Relaxed point defects in LuPd2Si (Pnma)

Each is one defect in a periodic cell, named by the atoms that it adds and removes. Nearby atoms may have rearranged, and its site needn't be the most stable one. Unless it was free, the lattice is the bulk crystal's, which may come from another functional.

One interstitial H atom (HLu4Pd8Si4), relaxed in r2SCAN with the lattice free:
17
Lattice="0.003 0.013 -5.3974 -0.0404 -6.9671 0.0169 -7.2469 -0.0419 0.0041" pbc="T T T"
Pd -4.934 -3.18 -4.923
Pd -4.941 -0.419 -4.901
Lu -7.069 -5.26 -4.681
Si -2.794 -1.707 -4.696
Lu -3.444 -5.292 -3.509
Si -6.412 -1.852 -3.482
Pd -1.369 -3.132 -3.268
Pd -1.287 -0.378 -3.269
Pd -6.004 -6.673 -2.236
Pd -6.01 -3.924 -2.225
Si -0.941 -5.226 -1.999
Lu -3.878 -1.798 -2.011
Si -4.498 -5.226 -0.821
Lu -0.297 -1.844 -0.799
Pd -2.429 -6.623 -0.588
Pd -2.364 -3.859 -0.548
H -6.383 -0.097 -0.499
